Relaxed surfaces of PtTa7B8 (Pmmn)

Miller indices refer to the conventional cell with roughly a = 3.1 Å, b = 3.3 Å, c = 34.0 Å. A slab's termination, or an adsorbate's site, needn't be the most stable one. Unless it was free, the lattice is the bulk crystal's, which may come from another functional.

A (001) slab (16 B, 2 Pt and 14 Ta atoms), relaxed in r2SCAN:
32
Lattice="3.1496 0 0 0 3.3041 0 0 0 47.3785" pbc="T T F"
Pt 0 0 7.381
Ta 1.575 1.652 8.893
B 0 0 9.766
B 1.575 0 10.689
Ta 0 1.652 11.449
Ta 1.575 0 13.296
B 0 1.652 14.005
B 1.575 1.652 14.975
Ta 0 0 15.863
B 1.575 1.652 16.765
B 0 1.652 17.736
Ta 1.575 0 18.454
Ta 0 1.652 20.265
B 1.575 0 20.999
B 0 0 22.056
Ta 1.575 1.652 22.784
Ta 0 0 24.595
B 1.575 1.652 25.323
B 0 1.652 26.38
Ta 1.575 0 27.114
Ta 0 1.652 28.924
B 1.575 0 29.643
B 0 0 30.613
Ta 1.575 1.652 31.516
B 0 0 32.404
B 1.575 0 33.374
Ta 0 1.652 34.083
Ta 1.575 0 35.93
B 0 1.652 36.689
B 1.575 1.652 37.613
Ta 0 0 38.486
Pt 1.575 1.652 39.998

A (001) slab with Pt2 beyond the crystal's formula (32 B, 6 Pt and 28 Ta atoms), relaxed in r2SCAN:
66
Lattice="3.1496 0 0 0 6.6082 0 0 0 50.5753" pbc="T T F"
Pt 1.575 4.956 7.703
Pt 0 0.108 9.046
Pt 0 3.197 9.046
Ta 1.575 4.957 10.416
Ta 1.575 1.652 10.562
B 0 3.314 11.353
B 0 6.599 11.353
B 1.575 3.323 12.297
B 1.575 6.59 12.297
Ta 0 4.956 13.046
Ta 0 1.652 13.056
Ta 1.575 3.307 14.89
Ta 1.575 6.606 14.89
B 0 1.652 15.605
B 0 4.956 15.604
B 1.575 1.652 16.569
B 1.575 4.956 16.572
Ta 0 0.001 17.46
Ta 0 3.303 17.46
B 1.575 1.652 18.364
B 1.575 4.956 18.364
B 0 1.652 19.331
B 0 4.956 19.331
Ta 1.575 0.001 20.05
Ta 1.575 3.303 20.05
Ta 0 1.652 21.862
Ta 0 4.956 21.862
B 1.575 0 22.598
B 1.575 3.304 22.598
B 0 0 23.651
B 0 3.304 23.651
Ta 1.575 1.652 24.381
Ta 1.575 4.956 24.382
Ta 0 0 26.194
Ta 0 3.304 26.194
B 1.575 1.652 26.924
B 1.575 4.956 26.924
B 0 1.652 27.977
B 0 4.956 27.977
Ta 1.575 0 28.713
Ta 1.575 3.304 28.713
Ta 0 1.651 30.526
Ta 0 4.957 30.526
B 1.575 0 31.244
B 1.575 3.304 31.245
B 0 0 32.212
B 0 3.304 32.211
Ta 1.575 1.651 33.116
Ta 1.575 4.957 33.116
B 0 0 34.006
B 0 3.304 34.003
B 1.575 0 34.97
B 1.575 3.304 34.971
Ta 0 1.654 35.686
Ta 0 4.954 35.686
Ta 1.575 0 37.519
Ta 1.575 3.304 37.529
B 0 1.67 38.279
B 0 4.938 38.279
B 1.575 1.662 39.223
B 1.575 4.946 39.223
Ta 0 0 40.014
Ta 0 3.304 40.16
Pt 1.575 1.544 41.529
Pt 1.575 5.064 41.529
Pt 0 3.304 42.873

A (001) slab with Pt2 beyond the crystal's formula (16 B, 4 Pt and 14 Ta atoms), relaxed in r2SCAN:
34
Lattice="3.1496 0 0 0 3.3041 0 0 0 50.5753" pbc="T T F"
Pt 1.575 1.652 7.642
Pt 0 0 9.114
Ta 1.575 1.652 10.495
B 0 0 11.352
B 1.575 0 12.31
Ta 0 1.652 13.059
Ta 1.575 0 14.886
B 0 1.652 15.61
B 1.575 1.652 16.572
Ta 0 0 17.461
B 1.575 1.652 18.366
B 0 1.652 19.333
Ta 1.575 0 20.05
Ta 0 1.652 21.864
B 1.575 0 22.597
B 0 0 23.653
Ta 1.575 1.652 24.382
Ta 0 0 26.194
B 1.575 1.652 26.922
B 0 1.652 27.978
Ta 1.575 0 28.711
Ta 0 1.652 30.526
B 1.575 0 31.243
B 0 0 32.21
Ta 1.575 1.652 33.114
B 0 0 34.004
B 1.575 0 34.966
Ta 0 1.652 35.69
Ta 1.575 0 37.516
B 0 1.652 38.265
B 1.575 1.652 39.224
Ta 0 0 40.08
Pt 1.575 1.652 41.462
Pt 0 0 42.933
